Relaxed point defects in PdSi5S12Cs2 (I4/mcm)

Each is one defect in a periodic cell, named by the atoms that it adds and removes. Nearby atoms may have rearranged, and its site needn't be the most stable one. Unless it was free, the lattice is the bulk crystal's, which may come from another functional.

P in place of one S atom (Cs8PPd4S47Si20, atomic moments summing to 0.5 μB), loosely relaxed in r2SCAN:
80
Lattice="-8.6618 -8.6618 0 8.6618 -8.6618 0 -4.3309 -4.3309 17.2886" pbc="T T T"
Pd -4.337 -8.668 -0.001
Pd 4.327 -8.666 0.001
Pd -0.004 -4.335 0
S -1.149 -14.137 1.703
S 1.162 -11.831 1.688
S -3.181 -9.825 1.706
S 5.48 -9.827 1.709
S -5.494 -7.512 1.707
S 3.168 -7.512 1.71
S -1.163 -5.491 1.708
S 1.151 -3.18 1.71
Cs -0.011 -17.329 2.859
Cs -4.34 -13.003 2.863
Cs -0.004 -8.664 2.858
Cs -4.337 -4.336 2.863
Si 0.009 -12.976 2.983
Si -4.336 -8.667 2.983
Si 4.323 -8.671 2.986
Si -0.007 -4.336 2.986
S -3.201 -16.196 4.486
S 1.143 -14.123 4.463
S -1.139 -11.833 4.456
S -5.474 -9.804 4.484
S 3.179 -9.813 4.477
S -3.192 -7.524 4.477
S 1.134 -5.477 4.483
S -1.148 -3.195 4.483
Si 0.028 -12.948 5.859
Si -4.33 -8.662 5.859
Si 4.318 -8.676 5.861
Si -0.004 -4.334 5.861
S -1.128 -14.091 7.251
S -7.518 -11.848 7.252
P 1.257 -11.723 7.254
S -3.184 -9.807 7.254
S 5.463 -9.821 7.256
S -5.474 -7.516 7.255
S 3.174 -7.53 7.255
S -1.147 -5.477 7.259
Si 0.024 -12.95 8.646
Si -4.328 -8.661 8.643
Si 4.319 -8.675 8.643
Si 0.001 -4.33 8.643
S -3.194 -16.189 10.026
S -7.514 -14.136 10.03
S 1.14 -14.136 10.046
S -9.805 -11.845 10.03
S -5.474 -9.808 10.028
S 3.176 -9.817 10.034
S -3.184 -7.518 10.032
S -1.152 -11.833 10.053
Si -4.337 -17.331 11.422
Si -8.661 -12.991 11.425
Si -0.006 -12.988 11.432
Si -4.33 -8.664 11.426
S -3.196 -18.474 12.801
S -5.48 -16.19 12.801
S -1.148 -14.133 12.81
S -7.522 -11.853 12.806
S 1.139 -11.851 12.817
S -3.192 -9.806 12.805
S -5.473 -7.524 12.803
S -1.142 -5.472 12.8
Si -4.341 -17.334 14.291
Si -8.665 -12.995 14.3
Si -0.004 -12.994 14.303
Si -4.333 -8.664 14.3
Cs -0.004 -17.324 14.44
Cs -4.333 -12.996 14.442
Cs -0.007 -8.669 14.425
Cs -4.339 -4.338 14.423
S -5.496 -18.488 15.574
S -3.183 -16.177 15.57
S -7.511 -14.153 15.578
S 1.15 -14.152 15.582
S -9.823 -11.842 15.578
S -1.16 -11.84 15.585
S -5.489 -9.82 15.579
S -3.179 -7.51 15.581
Pd -4.335 -17.327 17.281
